Relaxed surfaces of ZrRu4Ga3 (R-3m)

Miller indices refer to the conventional cell with roughly a = 4.4 Å, c = 21.3 Å. A slab's termination, or an adsorbate's site, needn't be the most stable one. Unless it was free, the lattice is the bulk crystal's, which may come from another functional.

A (11-20) slab (12 Ga, 16 Ru and 4 Zr atoms), relaxed in RPBE:
32
Lattice="7.5632 0 0 -2.5832 7.2069 0 0 0 21.6302" pbc="T T F"
Zr 0 0 7.428
Ga 5.103 1.786 7.424
Ga -0.123 5.421 7.424
Ru 0.013 2.745 7.534
Ga 2.49 3.603 7.489
Ru 4.967 4.462 7.534
Ru 2.631 0.953 7.683
Ru 2.349 6.254 7.683
Ru 6.247 0.842 9.663
Ga 1.159 1.82 9.711
Zr -1.292 3.603 9.701
Ga 3.821 5.387 9.711
Ru -1.267 6.365 9.663
Ga 3.782 0 9.771
Ru 3.669 2.653 9.766
Ru 1.311 4.553 9.766
Zr 0 0 11.929
Ru 2.602 0.95 11.864
Ga 5.113 1.784 11.919
Ga 2.49 3.603 11.859
Ga -0.133 5.423 11.919
Ru 2.378 6.257 11.864
Ru 0.024 2.761 11.967
Ru 4.956 4.446 11.967
Ru 3.64 2.651 13.947
Ru 1.34 4.556 13.947
Ga 3.782 0 14.141
Ru 6.259 0.858 14.096
Ru -1.279 6.349 14.096
Ga 1.168 1.817 14.206
Zr -1.292 3.603 14.202
Ga 3.812 5.39 14.206

A (11-20) slab with H added as an adsorbate (12 Ga, 1 H, 16 Ru and 4 Zr atoms), relaxed in RPBE with the first 16 atoms held:
33
Lattice="7.5632 0 0 -2.5832 7.2069 0 0 0 21.6302" pbc="T T F"
Zr 0 0 6.178
Ga 5.103 1.786 6.174
Ga 2.49 3.603 6.239
Ga -0.123 5.421 6.174
Ru 0.013 2.745 6.284
Ru 4.967 4.462 6.284
Ru 2.631 0.953 6.433
Ru 2.349 6.254 6.433
Ru 6.247 0.842 8.413
Ru -1.267 6.365 8.413
Ga 3.782 0 8.521
Ga 1.159 1.82 8.461
Ru 3.669 2.653 8.516
Zr -1.292 3.603 8.451
Ru 1.311 4.553 8.516
Ga 3.821 5.387 8.461
Ru 2.583 0.947 10.599
Ga 2.506 3.588 10.62
Ru 2.386 6.249 10.609
Zr 7.56 0.006 10.668
Ga 5.105 1.78 10.696
Ru 0.025 2.764 10.711
Ru 4.958 4.451 10.72
Ga -0.125 5.43 10.67
Ru 1.377 4.544 12.695
Ru 3.652 2.641 12.773
Ru -1.294 6.402 12.847
Ru 6.239 0.833 12.903
Zr -1.231 3.689 12.917
Ga 1.178 7.175 12.853
Ga 1.16 1.838 12.965
Ga 3.829 5.395 12.961
H 5.094 2.073 13.727

A (11-20) slab with H added as an adsorbate (12 Ga, 1 H, 16 Ru and 4 Zr atoms), relaxed in RPBE with the first 16 atoms held:
33
Lattice="7.5632 0 0 -2.5832 7.2069 0 0 0 21.6302" pbc="T T F"
Zr 0 0 6.178
Ga 5.103 1.786 6.174
Ga 2.49 3.603 6.239
Ga -0.123 5.421 6.174
Ru 0.013 2.745 6.284
Ru 4.967 4.462 6.284
Ru 2.631 0.953 6.433
Ru 2.349 6.254 6.433
Ru 6.247 0.842 8.413
Ru -1.267 6.365 8.413
Ga 3.782 0 8.521
Ga 1.159 1.82 8.461
Ru 3.669 2.653 8.516
Zr -1.292 3.603 8.451
Ru 1.311 4.553 8.516
Ga 3.821 5.387 8.461
Ru 2.594 0.94 10.607
Ga 2.489 3.602 10.626
Ru 2.383 6.263 10.608
Ga 5.115 1.777 10.671
Ru 0.019 2.761 10.712
Ru 4.959 4.443 10.712
Ga -0.137 5.427 10.671
Zr 4.979 7.205 10.683
Ru 3.696 2.637 12.709
Ru 1.28 4.564 12.709
Ru 6.301 0.81 12.907
Ga 1.223 1.88 12.903
Ga 3.754 5.321 12.904
Ru -1.323 6.392 12.906
Ga 1.197 7.204 12.889
Zr 6.27 3.601 12.962
H -2.583 7.206 13.925

A (11-20) slab with CO added as an adsorbate (1 C, 12 Ga, 1 O, 16 Ru and 4 Zr atoms), relaxed in RPBE with the first 16 atoms held:
34
Lattice="7.5632 0 0 -2.5832 7.2069 0 0 0 21.6302" pbc="T T F"
Zr 0 0 6.178
Ga 5.103 1.786 6.174
Ga 2.49 3.603 6.239
Ga -0.123 5.421 6.174
Ru 0.013 2.745 6.284
Ru 4.967 4.462 6.284
Ru 2.631 0.953 6.433
Ru 2.349 6.254 6.433
Ru 6.247 0.842 8.413
Ru -1.267 6.365 8.413
Ga 3.782 0 8.521
Ga 1.159 1.82 8.461
Ru 3.669 2.653 8.516
Zr -1.292 3.603 8.451
Ru 1.311 4.553 8.516
Ga 3.821 5.387 8.461
Ru 2.601 0.966 10.614
Ga 2.489 3.622 10.608
Ru 2.392 6.292 10.645
Ga 5.112 1.784 10.678
Ru 0.013 2.752 10.714
Ru 4.958 4.441 10.723
Ga -0.126 5.428 10.67
Zr -2.564 7.195 10.667
Ru 3.598 2.651 12.697
Ru 1.3 4.527 12.692
Ru -1.291 6.35 12.844
Ga 1.153 1.801 12.908
Ga 3.775 5.4 12.92
Ga 1.167 7.189 12.922
Ru 6.172 0.853 13.037
Zr 6.255 3.625 12.955
C 6.31 1.033 14.903
O 6.389 1.117 16.067

A (11-20) slab with CO added as an adsorbate (1 C, 12 Ga, 1 O, 16 Ru and 4 Zr atoms), relaxed in RPBE with the first 16 atoms held:
34
Lattice="7.5632 0 0 -2.5832 7.2069 0 0 0 21.6302" pbc="T T F"
Zr 0 0 6.178
Ga 5.103 1.786 6.174
Ga 2.49 3.603 6.239
Ga -0.123 5.421 6.174
Ru 0.013 2.745 6.284
Ru 4.967 4.462 6.284
Ru 2.631 0.953 6.433
Ru 2.349 6.254 6.433
Ru 6.247 0.842 8.413
Ru -1.267 6.365 8.413
Ga 3.782 0 8.521
Ga 1.159 1.82 8.461
Ru 3.669 2.653 8.516
Zr -1.292 3.603 8.451
Ru 1.311 4.553 8.516
Ga 3.821 5.387 8.461
Ru 2.595 0.959 10.614
Ga 2.492 3.575 10.632
Ru 2.374 6.244 10.601
Zr 7.558 0.008 10.678
Ga 5.106 1.777 10.688
Ru 0.019 2.769 10.718
Ru 4.946 4.443 10.734
Ga -0.138 5.423 10.659
Ru 1.333 4.609 12.678
Ru 6.287 0.848 12.844
Ru -1.265 6.352 12.835
Ga 3.793 0.02 12.874
Ga 1.173 1.828 12.944
Ru 3.65 2.642 12.905
Ga 3.817 5.422 12.932
Zr -1.251 3.642 12.95
C 3.887 2.862 14.753
O 4.01 2.954 15.914
